Relaxed structures: Pnnm OsP2(101) on F-43m InP(100)

1 cell of OsP2(101) on 2 of InP(100), with [010] along [001]; the film is strained by +0.2% and −0.1% in the plane and +0.2% along its normal. The learned potential PET-MAD placed the film on the substrate, for up to three pairs of terminations. DFT then relaxed up to 6 Å on each side of the interface, with the rest of the substrate held and the rest of the film rigid, and the same atoms of each slab alone.

The interface (16 In, 18 Os and 52 P atoms), relaxed in r2SCAN+rVV10:
86
Lattice="4.162 4.162 0 -4.162 4.162 0 0 0 60.48" pbc="T T F"
P 0.004 6.188 7.35
In -1.606 6.25 9.172
In 1.603 6.253 9.182
P -2.086 4.17 10.583
P 2.081 4.167 10.58
In -0.003 0.025 12.079
In -0.002 4.137 12.074
P 0 2.081 13.543
P 0 6.243 13.543
In -2.081 2.081 15.015
In 2.081 2.081 15.015
P -2.081 4.162 16.486
P 2.081 4.162 16.486
In 0 0 17.958
In 0 4.162 17.958
P 0 2.081 19.429
P 0 6.243 19.429
In -2.081 2.081 20.901
In 2.081 2.081 20.901
P -2.081 4.162 22.372
P 2.081 4.162 22.372
In 0 0 23.844
In 0 4.162 23.844
P 0 2.081 25.315
P 0 6.243 25.315
In -2.042 2.072 26.809
In -2.117 6.203 26.778
P 2.097 4.114 28.235
P -1.93 4.171 28.288
In 0.091 8.187 29.623
In 0.171 4.578 29.879
P -0.399 2.176 30.42
P -1.756 2.125 32.049
P -0.624 7.275 32.164
Os 0.347 1.013 32.438
Os 0.385 5.247 32.49
P 1.391 3.146 32.756
P -1.694 4.233 32.752
P -0.634 1.05 34.551
P 0.424 6.272 34.59
Os -2.698 4.176 34.971
Os 1.462 4.16 34.955
P -0.605 3.132 35.36
P -1.663 6.232 35.389
P -3.745 4.177 37.094
P 1.459 5.231 37.086
Os -1.652 3.133 37.506
Os 2.509 3.133 37.506
P 0.44 2.095 37.916
P -0.604 5.195 37.924
P -2.708 3.14 39.639
P 2.496 4.194 39.631
Os -0.615 2.095 40.051
Os -0.616 6.258 40.051
P 0.433 4.158 40.469
P -2.685 5.22 40.461
P -1.671 2.103 42.184
P -0.629 7.319 42.176
Os 0.422 1.058 42.596
Os 0.422 5.221 42.596
P 1.47 3.121 43.014
P -1.648 4.183 43.006
P -0.634 1.065 44.729
P 0.408 6.281 44.721
Os -2.703 4.183 45.141
Os 1.459 4.184 45.141
P -0.61 3.146 45.551
P -1.655 6.246 45.559
P -3.759 4.19 47.274
P 1.445 5.244 47.266
Os -1.666 3.146 47.686
Os 2.496 3.146 47.686
P 0.427 2.109 48.096
P -0.618 5.209 48.103
P -2.72 3.145 49.798
P 2.499 4.199 49.797
Os -0.638 2.108 50.193
Os -0.625 6.279 50.192
P 0.422 4.173 50.607
P -2.693 5.225 50.606
P -1.619 2.045 52.532
P -0.557 7.268 52.526
Os 0.527 1.06 52.634
Os 0.429 5.123 52.635
P 1.455 3.107 53.04
P -1.62 4.196 53.042

The strained slab of Pnnm OsP2(101) alone (18 Os and 36 P atoms), relaxed in r2SCAN+rVV10:
54
Lattice="4.162 4.162 0 -4.162 4.162 0 0 0 34.56" pbc="T T F"
P -1.379 2.21 6.796
P -0.297 7.454 6.798
Os 0.632 1.171 7.196
Os 0.742 5.443 7.196
P 1.702 3.283 7.392
P -1.371 4.372 7.392
P -0.304 1.143 9.257
P 0.768 6.38 9.256
Os -2.342 4.278 9.655
Os 1.797 4.255 9.655
P -0.268 3.231 10.059
P -1.319 6.342 10.062
P -3.415 4.279 11.779
P 1.789 5.333 11.772
Os -1.322 3.235 12.191
Os 2.84 3.235 12.191
P 0.771 2.198 12.601
P -0.274 5.298 12.609
P -2.378 3.242 14.324
P 2.826 4.296 14.317
Os -0.285 2.198 14.736
Os -0.285 6.36 14.736
P -2.354 5.323 15.146
P 0.763 4.261 15.154
P -1.341 2.205 16.869
P -0.299 7.421 16.862
Os 0.752 1.161 17.281
Os 0.752 5.323 17.281
P 1.801 3.223 17.699
P -1.317 4.286 17.691
P -0.304 1.168 19.414
P 0.738 6.384 19.407
Os -2.373 4.286 19.826
Os 1.789 4.286 19.826
P -0.28 3.248 20.236
P -1.324 6.348 20.244
P -3.428 4.293 21.959
P 1.776 5.347 21.951
Os -1.335 3.248 22.371
Os 2.826 3.249 22.371
P 0.757 2.211 22.781
P -0.287 5.311 22.789
P -2.389 3.247 24.483
P 2.829 4.301 24.482
Os -0.308 2.211 24.878
Os -0.295 6.381 24.877
P 0.752 4.275 25.293
P -2.363 5.327 25.291
P -1.288 2.147 27.217
P -0.227 7.37 27.212
Os 0.858 1.162 27.319
Os 0.76 5.225 27.32
P 1.785 3.209 27.725
P -1.289 4.299 27.727

The interface (16 In, 18 Os and 52 P atoms), relaxed in r2SCAN+rVV10:
86
Lattice="4.162 4.162 0 -4.162 4.162 0 0 0 57.6" pbc="T T F"
In -0.001 0.005 6.848
P 0.001 2.387 7.055
P 0.001 5.946 7.053
In -2.08 6.242 8.608
In 2.078 6.242 8.609
P -2.088 4.161 10.096
P 2.088 4.16 10.097
In 0 0 11.56
In 0 4.162 11.56
P 0 2.081 13.031
P 0 6.243 13.031
In -2.081 2.081 14.503
In 2.081 2.081 14.503
P -2.081 4.162 15.974
P 2.081 4.162 15.974
In 0 0 17.446
In 0 4.162 17.446
P 0 2.081 18.917
P 0 6.243 18.917
In -2.081 2.081 20.389
In 2.081 2.081 20.389
P -2.081 4.162 21.86
P 2.081 4.162 21.86
In 0 0 23.332
In 0 4.162 23.332
P 0.009 2.099 24.813
P 0.012 6.232 24.811
In -2.05 2.094 26.328
In 2.095 2.103 26.33
P -2.153 4.169 27.791
P 2.849 4.166 27.896
In 0.283 4.408 27.942
P -0.388 0.837 29.836
P 0.612 6.096 29.797
Os -2.479 3.975 30.16
Os 1.736 3.972 30.219
P -0.384 2.974 30.502
P -1.452 6.045 30.527
P -3.526 3.964 32.294
P 1.677 5.021 32.277
Os -1.425 2.923 32.676
Os 2.724 2.92 32.705
P 0.67 1.882 33.11
P -0.399 4.989 33.1
P -2.483 2.93 34.82
P 2.721 3.984 34.813
Os -0.39 1.886 35.232
Os -0.39 6.048 35.232
P 0.659 3.948 35.65
P -2.459 5.011 35.642
P -1.446 1.893 37.365
P -0.404 7.109 37.358
Os 0.647 0.848 37.777
Os 0.647 5.011 37.777
P 1.696 2.911 38.195
P -1.422 3.973 38.187
P -0.409 0.856 39.91
P 0.634 6.072 39.903
Os -2.477 3.973 40.322
Os 1.684 3.974 40.322
P -0.385 2.936 40.732
P -1.429 6.036 40.74
P 1.671 5.035 42.448
P -3.533 3.98 42.455
Os -1.44 2.936 42.867
Os 2.721 2.937 42.867
P 0.652 1.899 43.277
P -0.392 4.999 43.285
P -2.496 2.943 45
P 2.708 3.997 44.992
Os -0.403 1.899 45.412
Os -0.403 6.061 45.412
P 0.645 3.962 45.83
P -2.473 5.024 45.822
P -1.457 1.898 47.524
P -0.4 7.114 47.523
Os 0.624 0.861 47.919
Os 0.638 5.032 47.918
P 1.685 2.926 48.334
P -1.431 3.978 48.332
P -0.356 0.798 50.258
P 0.706 6.021 50.253
Os 1.692 3.876 50.361
Os -2.372 3.975 50.36
P -0.357 2.949 50.768
P -1.444 6.022 50.766
